Relaxed structures from a DFT study of gaseous OsOCl2; name: dichlorooxoosmium

They can include metastable forms and fragments. An ion may have rearranged or come apart. Learned potentials proposed many of the starting structures.

The neutral form of OsOCl2 (2 Cl, 1 O and 1 Os atoms, singlet), relaxed in ωB97X-D3(BJ):
4
pbc="F F F"
Os 0.052 -0.19 0.033
O 0.477 -1.732 0.299
Cl -2.012 0.547 0.223
Cl 1.483 1.375 -0.555

The cation of OsOCl2 (2 Cl, 1 O and 1 Os atoms, charge +1, doublet), relaxed in ωB97X-D3(BJ):
4
pbc="F F F"
Os 0.039 -0.135 0.031
O 0.477 -1.653 0.382
Cl -1.964 0.527 0.33
Cl 1.448 1.261 -0.744

The anion of OsOCl2 (2 Cl, 1 O and 1 Os atoms, charge -1, doublet), relaxed in ωB97X-D3(BJ):
4
pbc="F F F"
Os -0.055 -0.088 -0.004
O -0.918 -1.529 -0.092
Cl -1.223 1.854 -0.18
Cl 2.196 -0.237 0.276
